Relaxed surfaces of InP3N6 (I-42d)

Miller indices refer to the conventional cell with roughly a = 4.7 Å, c = 21.5 Å. A slab's termination, or an adsorbate's site, needn't be the most stable one. Unless it was free, the lattice is the bulk crystal's, which may come from another functional.

A (101) slab (12 In, 72 N and 36 P atoms), relaxed in r2SCAN with the first 46 atoms held:
120
Lattice="9.33 0 0 -2.3325 11.0017 0 0 0 28.089" pbc="T T F"
N 0.711 7.139 11.729
N 5.376 7.139 11.729
N -1.138 9.005 11.657
N 3.527 9.005 11.657
N 3.527 5.273 11.801
N 8.192 5.273 11.801
P 2.332 4.265 12.299
P 6.997 4.265 12.299
N 1.632 10.619 12.513
N 6.297 10.619 12.513
P 0 6.091 12.695
P 4.665 6.091 12.695
N 1.138 4.976 13.169
N 5.803 4.976 13.169
N 1.166 1.294 13.314
N 5.831 1.294 13.314
N 3.033 3.152 13.279
N 7.698 3.152 13.279
In 0 9.518 13.439
In 4.665 9.518 13.439
P 0 0.343 13.835
P 4.665 0.343 13.835
N -0.711 6.644 14.008
N 3.954 6.644 14.008
P 2.332 1.943 14.182
P 6.997 1.943 14.182
In 0 3.77 14.578
In 4.665 3.77 14.578
N 3.499 0.993 14.703
N 8.164 0.993 14.703
N -1.632 10.137 14.737
N 3.033 10.137 14.737
N 1.138 8.312 14.847
N 5.803 8.312 14.847
P 0 7.197 15.322
P 4.665 7.197 15.322
N 1.632 2.669 15.504
N 6.297 2.669 15.504
P 2.332 9.024 15.718
P 6.997 9.024 15.718
N -1.138 8.016 16.216
N 3.527 8.016 16.216
N 0.711 6.15 16.288
N 5.376 6.15 16.288
N 3.527 4.284 16.36
N 8.192 4.284 16.36
N 3.33 6.534 7.146
N 5.496 8.019 7.058
N 0.269 8.681 7.241
N 0.204 0.265 7.809
P 7.044 5.471 7.896
P 2.388 5.62 7.919
P 4.635 7.108 7.98
In 6.027 9.644 8.02
N 0.851 5.985 8.122
P 0.136 7.485 8.159
N 5.551 5.686 8.43
N 4.25 0.219 8.533
In -0.076 10.449 8.478
N 1.276 2.296 8.75
N 5.81 2.457 8.717
N 7.735 4.224 8.703
N 2.865 4.349 8.679
P 0.178 1.187 9.175
P 4.7 1.538 9.352
N 4.031 7.564 9.415
P 7.091 2.919 9.549
N -0.683 7.4 9.531
P 2.277 3.08 9.625
N 8.195 1.847 9.806
N 5.113 0.044 9.946
In -0.041 5.007 9.982
In 4.679 4.596 10.068
N 3.646 2.435 10.169
N 0.83 0.145 10.297
N 1.103 9.222 10.266
N 5.875 9.292 10.254
P 4.702 8.202 10.711
P -0.019 8.198 10.804
N 6.414 3.6 10.933
N 1.567 3.794 10.915
P 2.258 9.942 11.131
P 7.021 10.052 11.15
P 2.365 3.222 16.87
P 6.934 3.365 16.866
N 6.252 9.479 17.137
N 1.671 9.645 17.077
P -0.003 5.106 17.258
P 4.694 5.061 17.298
N 1.176 4.028 17.721
N 2.93 2.05 17.759
N 5.834 4.034 17.76
N 7.719 2.246 17.918
N -1.028 10.898 17.857
N 5.774 0.38 17.981
In 4.709 8.078 18.011
In -0.034 8.637 17.965
P 7.187 0.821 18.341
P 7.007 10.184 18.423
P 2.328 10.312 18.422
N 4.063 5.904 18.541
N -0.71 5.659 18.579
P 2.314 0.924 18.691
In 0.222 2.854 19.195
N 5.853 10.992 19.217
N 3.066 9.062 19.271
N 1.16 10.926 19.313
N -1.704 8.975 19.419
N 0.916 7.466 19.549
N 5.583 7.374 19.891
P 2.409 7.753 19.938
N 1.534 1.496 20.006
P 0.007 6.001 20.032
P 7.1 7.632 20.109
P 4.532 5.942 20.163
N 3.217 6.785 20.82
N -1.262 6.705 20.88
N 7.805 3.198 21.02
In 2.596 0.454 21.668
N 7.047 3.44 21.769

A (103) slab (12 In, 72 N and 36 P atoms), relaxed in r2SCAN:
120
Lattice="4.665 0 0 0 25.6564 0 0 0 26.0695" pbc="T T F"
N 1.763 17.117 7.118
N 1.585 7.777 7.207
N 3.945 20.519 7.258
In 2.444 19.121 7.48
In 0.034 6.619 7.843
P 4.609 3.595 8.532
N 1.117 4.799 8.515
N 3.566 8.999 8.498
P 2.429 16.582 8.502
P 2.278 8.027 8.611
N 0.81 13.52 8.595
N 3.701 17.611 8.62
N 1.168 21.939 8.576
N 3.255 0.662 8.651
P 0.005 20.792 8.654
N 2.913 15.089 8.778
P 4.594 12.351 9.022
N 3.004 6.566 9.14
N 0.84 19.442 9.143
P 2.356 25.145 9.084
N 0.637 2.292 9.198
N 0.553 10.916 9.189
N 2.965 23.703 9.182
N 3.092 12.493 9.424
P 2.128 13.916 9.453
N 0.866 25.283 9.534
P 4.515 0.982 9.626
P 2.297 5.162 9.609
P 4.631 9.385 9.595
P 2.334 22.173 9.604
N 3.481 4.053 9.725
P 0.184 18.033 9.653
N 1.31 8.561 9.829
N 1.388 16.936 9.768
N 3.659 21.327 9.842
In 2.247 10.796 10.581
In 4.638 23.457 10.563
N 1.689 14.016 10.998
N 3.96 0.948 11.129
N 1.571 5.278 11.082
N 3.939 9.589 11.076
N 4.123 18.126 11.13
N 1.727 22.43 11.128
In 4.631 3.888 11.543
In 2.486 16.785 11.565
N 1.147 10.811 12.431
P 2.407 13.929 12.412
N 3.583 15.109 12.406
N 1.397 19.329 12.399
N 1.1 2.288 12.461
N 3.426 6.587 12.455
N 3.623 23.666 12.481
P 4.653 1.056 12.554
P 2.274 5.494 12.579
P 4.63 9.687 12.564
P 0.182 18.318 12.596
P 2.439 22.536 12.601
N 3.059 12.533 12.841
N 2.99 4.046 12.982
N 0.84 16.847 13.001
N 0.657 8.304 13.088
N 3.173 21.159 13.069
N 0.726 25.473 13.229
P 2.298 2.663 13.505
P 4.607 6.856 13.49
P 2.321 11.294 13.515
P 0.106 15.47 13.468
P 2.514 19.688 13.473
N 3.48 1.539 13.638
N 1.093 5.763 13.615
N 3.433 10.061 13.608
N 1.29 14.34 13.589
N 3.729 18.677 13.671
N 1.25 22.897 13.663
P 0.075 24.077 13.657
In 2.298 8.462 14.527
In 0.154 21.221 14.504
N 1.628 11.402 14.941
N 4.059 15.576 14.941
N 1.791 19.88 14.939
N 1.607 2.761 14.994
N 3.904 7.071 14.988
N 4.022 23.99 15.072
In 4.58 1.553 15.488
In 2.305 14.548 15.506
N 3.643 3.789 16.24
N 1.327 16.679 16.227
N 1.149 8.297 16.345
N 3.721 21.07 16.302
P 2.182 11.367 16.444
P 2.517 19.973 16.417
P 2.299 2.964 16.475
P 4.629 7.187 16.46
N 3.198 12.723 16.535
P 0.002 15.833 16.466
P 4.46 24.09 16.617
N 0.759 25.513 16.645
N 2.885 1.433 16.881
N 0.671 5.784 16.929
N 2.97 10.057 16.871
N 0.633 14.302 16.887
N 3.173 18.564 16.926
P 2.262 -0.002 17.047
P 0.024 12.861 16.985
N 0.581 22.917 17.292
N 0.923 11.688 17.419
P 2.338 17.214 17.415
N 1.369 20.395 17.45
P 4.611 4.322 17.459
P 2.277 8.755 17.538
N 3.5 16.067 17.494
N 3.143 24.486 17.474
N 1.233 3.35 17.571
N 3.449 7.551 17.554
P 0.097 21.424 17.567
In 2.366 5.73 18.227
In 0.111 18.885 18.59
N 1.612 17.487 18.812
N 3.917 4.572 18.862
N 4.096 20.889 18.951

A (101) slab (12 In, 72 N and 36 P atoms), relaxed in r2SCAN with the first 46 atoms held:
120
Lattice="4.665 0 0 0 22.0035 0 0 0 28.1612" pbc="T T F"
N 3.527 9.005 11.729
N 1.194 20.006 11.729
N 0.711 7.139 11.801
N 3.043 18.14 11.801
N 3.527 5.273 11.873
N 1.194 16.274 11.873
P 2.332 4.265 12.371
P 0 15.266 12.371
N 1.632 10.619 12.585
N 3.965 21.621 12.585
P 0 6.091 12.767
P 2.332 17.093 12.767
N 1.138 4.976 13.242
N 3.471 15.978 13.242
N 1.166 1.294 13.386
N 3.033 3.152 13.352
N 3.499 12.296 13.386
N 0.7 14.153 13.352
In 0 9.518 13.511
In 2.332 20.52 13.511
P 0 0.343 13.907
P 2.332 11.345 13.907
N 3.954 6.644 14.081
N 1.622 17.646 14.081
P 2.332 1.943 14.254
P 0 12.945 14.254
In 0 3.77 14.65
In 2.332 14.772 14.65
N 3.499 0.993 14.775
N 3.033 10.137 14.81
N 1.166 11.994 14.775
N 0.7 21.138 14.81
N 1.138 8.312 14.92
N 3.471 19.314 14.92
P 0 7.197 15.394
P 2.332 18.199 15.394
N 1.632 2.669 15.576
N 3.965 13.671 15.576
P 2.332 9.024 15.79
P 0 20.025 15.79
N 3.527 8.016 16.288
N 1.194 19.017 16.288
N 3.527 4.284 16.432
N 0.711 6.15 16.36
N 1.194 15.285 16.432
N 3.043 17.151 16.36
N 0.363 21.898 7.154
N 0.868 17.528 7.291
N 2.804 19.438 7.302
N 4.241 0.402 7.829
P 2.382 5.306 7.805
P 4.559 7.084 8.068
N 1.64 11.58 8.059
P 4.633 16.602 8.113
P 2.118 18.26 8.061
N 3.133 16.883 8.452
In 2.327 21.046 8.494
N 1.008 5.879 8.552
N 3.029 4.151 8.823
N 3.621 13.185 8.812
N 0.565 15.289 8.766
N 1.053 2.395 8.874
In 0.044 10.769 9.026
P 2.317 12.339 9.274
N 4.023 7.731 9.439
P 0.067 1.332 9.509
N 1.543 18.602 9.562
P 2.314 2.941 9.69
P 0.004 13.983 9.682
N 3.379 1.835 10.101
In 0.019 4.778 10.114
In 2.272 15.67 10.095
N 0.71 0.051 10.195
N 1.36 13.313 10.191
N 3.05 11.175 10.319
N 3.453 20.29 10.347
N 1.157 9.314 10.371
P 0.025 8.223 10.831
P 2.317 19.178 10.824
N 1.642 3.638 11.034
N 3.968 14.687 11.005
P 2.344 10.026 11.234
P 4.639 20.973 11.218
P 2.307 3.317 16.944
P 0.012 14.264 16.928
N 3.975 20.652 17.127
N 1.636 9.603 17.157
P 4.649 5.112 17.337
P 2.357 16.067 17.33
N 1.12 4 17.814
N 0.717 13.115 17.842
N 3.489 14.976 17.79
N 3.043 2.235 17.966
N 3.692 10.977 17.97
In 2.351 19.512 18.047
N 1.047 0.452 18.06
In 4.604 8.62 18.066
P 2.336 10.307 18.479
P 4.647 21.349 18.471
N 3.875 5.688 18.599
P 2.4 0.955 18.653
N 1.69 16.559 18.722
P 4.65 11.951 18.887
In 2.376 13.521 19.135
N 1.288 11.105 19.35
N 0.696 20.139 19.338
N 3.385 21.895 19.287
N 2.897 9.001 19.396
N 3.341 18.411 19.609
In 4.66 3.244 19.667
N 0.801 7.407 19.709
P 2.3 7.688 20.048
P 4.45 6.03 20.101
N 3.973 12.71 20.102
P 2.227 17.206 20.094
N 1.908 1.884 20.333
P 0.049 18.984 20.356
N 0.471 4.852 20.859
N 3.201 6.762 20.87
N 2.696 2.392 21.007

A (110) slab (8 In, 48 N and 24 P atoms), relaxed in r2SCAN:
80
Lattice="6.5973 0 0 -3.2986 10.7516 0 0 0 26.5842" pbc="T T F"
N 0.162 5.674 6.773
N 3.804 3.267 7.081
In 4.794 5.162 7.398
N 3.55 9.763 7.387
P 1.325 5.441 7.728
N 2.775 6.153 7.703
P 4.697 2.298 7.849
P -1.783 9.035 7.853
N -0.366 9.691 7.982
N -0.309 2.536 8.072
N -1.862 7.538 8.413
N 4.47 0.923 8.631
In -0.034 0.351 8.939
N 1.299 4.482 9.024
P 3.268 7.113 8.989
P -0.064 10.711 9.147
P 0.007 3.496 9.345
N 2.083 8.076 9.404
N -1.299 4.448 9.53
N 1.973 0.909 9.564
N 3.615 6.218 10.353
N 0.457 9.925 10.496
N 0.368 2.688 10.655
P 1.767 8.915 10.728
P -1.636 5.391 10.804
P 1.71 1.855 10.893
In 1.705 5.456 10.952
N 3.016 9.956 11.041
N -0.298 6.28 11.137
N 3.061 2.65 11.203
N 1.439 8.011 12.025
N 1.418 0.867 12.178
N 4.606 4.564 12.169
P 0.052 0.001 12.429
P 0.077 7.273 12.422
In 3.395 0.002 12.453
P 3.355 3.524 12.505
N -1.209 8.153 12.729
N 2.017 4.453 12.825
N 5.332 0.906 12.853
N 0.384 6.282 13.731
N -2.931 9.829 13.759
N 3.738 2.777 13.855
In -1.553 5.378 14.131
P -1.593 8.9 14.079
P 5.025 1.898 14.162
P 1.701 5.377 14.155
N 3.068 6.243 14.407
N -0.342 9.94 14.416
N -0.21 2.635 14.56
N 4.65 0.904 15.447
N -1.887 8.026 15.381
N 1.367 4.58 15.543
In 0.056 0.08 15.632
P 3.359 7.231 15.691
P 3.312 0.015 15.78
P 0.118 3.539 15.856
N 2.017 8.063 15.93
N -1.192 4.549 16.089
N 1.965 0.842 16.231
N 3.623 6.285 17.02
N 0.35 9.824 17.054
N 0.433 2.7 17.18
P 1.657 8.872 17.239
P 4.884 5.335 17.437
P 1.619 1.737 17.595
In 1.616 5.727 17.645
N 2.948 9.858 17.56
N -0.478 6.299 17.954
N 3.086 2.163 18.172
N 1.341 7.912 18.512
N 4.582 4.315 18.602
P 3.165 3.659 18.732
P -0.251 7.674 18.735
P 6.273 0.065 18.856
N 1.125 0.777 18.882
N 1.901 4.388 19.198
In -0.154 10.538 19.186
N -1.144 8.643 19.503
N 5.11 0.298 19.811

A (105) slab (8 In, 48 N and 24 P atoms), relaxed in r2SCAN with the first 27 atoms held:
80
Lattice="4.665 0 0 -2.3325 15.8622 0 0 0 26.7812" pbc="T T F"
N 1.194 10.034 11.534
N 0.7 12.62 11.544
P 0 14.127 11.5
N 1.166 15.205 11.62
P 0 11.145 11.706
N 1.622 6.751 12.102
P 0 2.357 12.497
N -1.166 14.16 12.583
N 0.7 0.882 12.66
N 1.194 3.468 12.669
P 2.332 15.237 12.703
N -0.7 10.864 13.163
In 2.332 9.43 13.287
P 2.332 6.449 13.494
N 3.471 2.438 13.618
N 3.043 5.036 13.683
N 3.471 7.634 13.747
P 2.332 3.624 13.871
In 2.332 0.642 14.078
N 1.632 15.071 14.202
N 1.194 6.605 14.696
N 0.7 9.19 14.706
P 0 10.697 14.662
N 1.166 11.775 14.782
P 0 7.716 14.868
N 1.622 3.321 15.264
P 2.332 14.789 15.659
N 2.109 8.908 6.643
N 2.292 11.603 6.691
N -0.929 13.783 7.332
P 2.009 10.201 7.442
P 2.411 12.992 7.389
In 2.303 7.106 7.65
N -0.574 6.094 7.75
N 2.827 0.037 8.167
N 1.345 13.437 8.481
P 0.005 14.414 8.501
N 3.324 2.67 8.557
P 2.376 1.432 8.683
N 1.652 10.427 8.962
P -0.067 5.791 9.217
N 0.971 1.596 9.287
N 0.652 4.264 9.433
P -0.065 2.804 9.537
N 1.177 6.849 9.498
N -0.679 14.246 9.976
P 2.319 9.88 10.325
N 3.002 8.467 10.437
In 2.387 12.871 10.354
N 3.467 5.863 10.45
N -1.171 11.055 10.571
P 2.307 7.033 10.682
In 2.291 4.144 10.942
N 3.946 2.622 11.043
N -1.2 10.703 15.709
N 1.198 0.031 15.844
N -1.61 13.328 15.849
P 2.341 11.849 15.858
N -0.729 7.372 16.293
In 2.202 5.848 16.51
P 2.343 3.014 16.629
N 3.103 1.608 16.684
N 3.494 4.173 16.848
N 1.148 14.884 16.781
P 2.35 0.244 17.087
N 1.679 11.615 17.383
In 0.05 13.282 17.576
N 1.222 3.122 17.801
P -0.199 7.108 17.837
N 0.546 5.677 18.011
P -0.077 4.066 18.135
N 0.717 8.365 18.252
P 2.761 11.263 18.537
N 1.889 0.109 18.593
N 3.07 7.167 18.664
P 2.183 8.457 18.686
N -0.836 12.216 19.07
In 2.624 2.004 19.215
N 2.728 9.822 19.182
N 3.948 3.565 19.498

A (102) slab (10 In, 60 N and 30 P atoms), relaxed in r2SCAN with the first 42 atoms held:
100
Lattice="4.665 0 0 0 23.4401 0 0 0 26.4268" pbc="T T F"
N 3.471 18.108 10.996
N 1.138 10.263 11.151
N 3.965 0.332 11.45
P 0 9.077 11.4
N 3.033 12.074 11.398
P 0 14.937 11.4
N 1.166 13.903 11.726
N 3.527 6.017 11.851
P 2.332 4.932 12.144
N 0.711 7.862 12.144
P 2.332 10.792 12.144
In 2.332 16.652 12.144
N 1.622 19.582 12.144
In 2.332 22.512 12.144
N 3.527 9.706 12.436
N 1.166 1.82 12.561
N 3.965 15.392 12.838
P 0 0.786 12.888
N 3.033 3.649 12.889
P 0 6.646 12.888
N 1.138 5.46 13.136
N 3.471 21.055 13.291
P 2.332 2.288 13.539
P 2.332 19.869 13.539
N 0.7 22.866 13.538
N 1.632 11.123 13.589
N 3.499 1.254 13.865
N 1.194 16.809 13.991
In 0 4.003 14.283
N 3.954 6.933 14.283
In 0 9.863 14.283
P 0 15.723 14.283
N 3.043 18.653 14.283
P 0 21.583 14.283
N 1.194 20.498 14.575
N 3.499 12.612 14.701
N 1.632 2.743 14.977
P 2.332 11.578 15.027
N 0.7 14.441 15.029
P 2.332 17.438 15.027
N 3.471 16.252 15.276
N 1.138 8.406 15.431
N 4.002 2.19 7.203
N 3.19 8.137 7.59
N 0.448 9.908 7.835
In 2.41 1.222 8.035
N 1.303 3.613 8.25
P 2.307 7.042 8.189
N 0.802 7.227 8.538
P 4.45 8.66 8.486
P 0.004 2.705 8.556
N 2.935 5.653 8.614
N 3.51 22.958 8.967
In 0.937 11.272 9.183
P 2.355 21.767 9.188
N 0.719 1.349 9.328
P 2.35 4.221 9.269
N 1.774 13.084 9.268
N 3.68 3.423 9.639
N 1.187 18.762 9.733
P 0.022 0.026 10.006
In 4.618 5.872 10.015
N 3.952 8.649 10.033
N 3.094 20.617 10.078
N 1.218 22.394 10.287
P 0.213 17.778 10.407
N 3.44 14.592 10.477
N 1.628 4.653 10.687
P 2.358 13.396 10.736
N 0.731 16.331 10.744
P 2.339 19.388 10.708
N 3.061 10.214 15.698
N 3.959 21.919 15.719
P 4.642 7.124 15.753
P 4.631 13.096 15.766
P 2.527 8.764 16.031
N 1.152 12.016 16.005
N 3.609 4.109 16.094
In 2.406 14.664 16.345
P 2.416 3.03 16.396
N 1.584 17.657 16.413
N 0.685 5.954 16.51
In 2.227 20.914 16.458
N 3.507 7.801 16.702
N 1.26 23.164 16.814
N 3.092 1.727 17.116
P 0.051 4.653 17.225
N 3.995 13.608 17.155
P 4.59 22.38 17.188
N 1.282 3.59 17.379
N 3.074 19.332 17.767
N 0.535 20.923 17.831
P 2.27 0.48 17.865
P 2.132 17.854 17.947
P 4.581 19.508 18.169
N 3.45 22.837 18.172
In 0.001 2.345 18.711
N 4.056 4.46 18.696
N 0.783 18.383 18.767
N 1.562 1.052 19.184

A (001) slab (8 In, 48 N and 24 P atoms), relaxed in r2SCAN with the first 32 atoms held:
80
Lattice="6.5973 0 0 0 13.1945 0 0 0 24.1021" pbc="T T F"
P 1.649 1.649 10.677
In 4.948 1.649 10.677
In 1.649 4.948 10.677
P 4.948 4.948 10.677
P 1.649 8.247 10.677
In 4.948 8.247 10.677
In 1.649 11.545 10.677
P 4.948 11.545 10.677
N 2.989 1.3 11.556
N 0.31 1.999 11.556
N 6.287 4.598 11.556
N 3.608 5.297 11.556
N 2.989 7.897 11.556
N 0.31 8.596 11.556
N 6.287 11.196 11.556
N 3.608 11.895 11.556
P 3.299 0 12.546
P 0 3.299 12.546
P 3.299 6.597 12.546
P 0 9.896 12.546
N 4.626 0.322 13.365
N 5.27 2.977 13.365
N 1.327 3.621 13.365
N 1.971 6.275 13.365
N 4.626 6.919 13.365
N 5.27 9.574 13.365
N 1.327 10.218 13.365
N 1.971 12.873 13.365
P 4.948 1.649 14.183
P 1.649 4.948 14.183
P 4.948 8.247 14.183
P 1.649 11.545 14.183
P 5.042 1.665 7.13
P 1.743 4.964 7.13
P 5.042 8.263 7.13
P 1.743 11.561 7.13
N 6.323 0.869 7.617
N 3.024 4.168 7.616
N 6.323 7.467 7.617
N 3.024 10.765 7.616
N 3.967 1.745 8.354
N 0.669 5.044 8.354
N 3.967 8.342 8.354
N 0.669 11.641 8.354
P 3.355 3.159 8.813
P 0.056 6.458 8.813
P 3.355 9.757 8.813
P 0.056 13.055 8.813
N 1.308 0.351 9.784
N 2.04 2.962 9.789
N 4.607 3.65 9.784
N 5.338 6.26 9.788
N 1.308 6.949 9.784
N 2.04 9.559 9.789
N 4.607 10.247 9.784
N 5.338 12.857 9.788
N 6.279 1.424 15.102
N 3.617 1.875 15.101
N 6.279 8.021 15.102
N 3.617 8.472 15.101
N 2.864 4.553 15.304
N 0.436 5.343 15.305
N 2.864 11.15 15.304
N 0.436 11.94 15.305
P 6.489 0.128 16.046
P 3.406 3.17 16.046
P 6.489 6.726 16.046
P 3.406 9.767 16.046
In 6.295 3.472 16.235
In 3.6 6.425 16.232
In 6.295 10.069 16.235
In 3.6 13.022 16.232
N 1.623 1.041 16.688
N 1.675 2.257 16.689
N 1.623 7.639 16.688
N 1.675 8.854 16.689
N 4.438 3.508 17.156
N 5.457 6.385 17.155
N 4.438 10.105 17.156
N 5.457 12.983 17.155
